Relaxed structures: Fm-3m NdS(100) on Ibam SiS2(010)

2 cells of NdS(100) on 1 of SiS2(010), with [010] along [001]; the film is strained by −2.7% and −3.7% in the plane and +0.5% along its normal. The learned potential PET-MAD placed the film on the substrate, for up to three pairs of terminations. DFT then relaxed up to 6 Å on each side of the interface, with the rest of the substrate held and the rest of the film rigid, and the same atoms of each slab alone.

The interface (10 Nd, 26 S and 8 Si atoms), relaxed in r2SCAN+rVV10:
44
Lattice="5.5245 0 0 0 5.5796 0 0 0 44.8" pbc="T T F"
S 2.76 1.646 6.569
S 5.522 3.941 6.572
Si 1.379 2.792 7.722
Si 4.141 2.793 7.723
S 5.522 1.631 8.859
S 2.759 3.947 8.864
S 2.762 1.167 11.433
S 0 4.412 11.433
Si 1.381 0 12.561
Si 4.143 0 12.561
S 0 1.167 13.689
S 2.762 4.412 13.689
S 2.762 1.623 16.179
S 0 3.957 16.179
Si 1.381 2.79 17.308
Si 4.143 2.79 17.308
S 0 1.623 18.436
S 2.762 3.957 18.436
S 2.752 1.165 20.931
S 5.515 4.41 20.93
Si 1.371 5.576 22.057
Si 4.133 5.576 22.057
S 5.514 1.236 23.156
S 2.752 4.337 23.155
S 2.744 1.402 25.962
S 5.506 4.161 25.962
Nd 5.506 1.37 26.224
Nd 2.743 4.193 26.224
Nd 2.741 1.388 28.926
Nd 5.503 4.174 28.926
S 5.503 1.386 29.056
S 2.741 4.175 29.056
S 2.74 1.386 31.88
Nd 5.503 1.386 31.88
Nd 2.74 4.176 31.88
S 5.503 4.176 31.88
S 5.501 1.392 34.837
S 2.739 4.182 34.837
Nd 2.74 1.391 34.858
Nd 5.502 4.181 34.858
Nd 5.502 1.395 37.693
Nd 2.74 4.184 37.693
S 2.74 1.395 38.017
S 5.502 4.185 38.017

The strained slab of Fm-3m NdS(100) alone (10 Nd and 10 S atoms), relaxed in r2SCAN+rVV10:
20
Lattice="5.5245 0 0 0 5.5796 0 0 0 25.6" pbc="T T F"
S 2.737 1.377 6.812
S 5.5 4.167 6.812
Nd 5.5 1.377 7.208
Nd 2.737 4.167 7.208
Nd 2.738 1.375 9.826
Nd 5.5 4.165 9.826
S 5.5 1.375 9.989
S 2.738 4.165 9.989
S 2.739 1.372 12.802
Nd 5.501 1.372 12.802
Nd 2.739 4.162 12.802
S 5.501 4.162 12.802
Nd 2.738 1.378 15.78
S 5.499 1.379 15.759
S 2.737 4.168 15.759
Nd 5.501 4.168 15.78
Nd 5.5 1.381 18.615
Nd 2.738 4.171 18.615
S 2.738 1.381 18.939
S 5.5 4.171 18.939
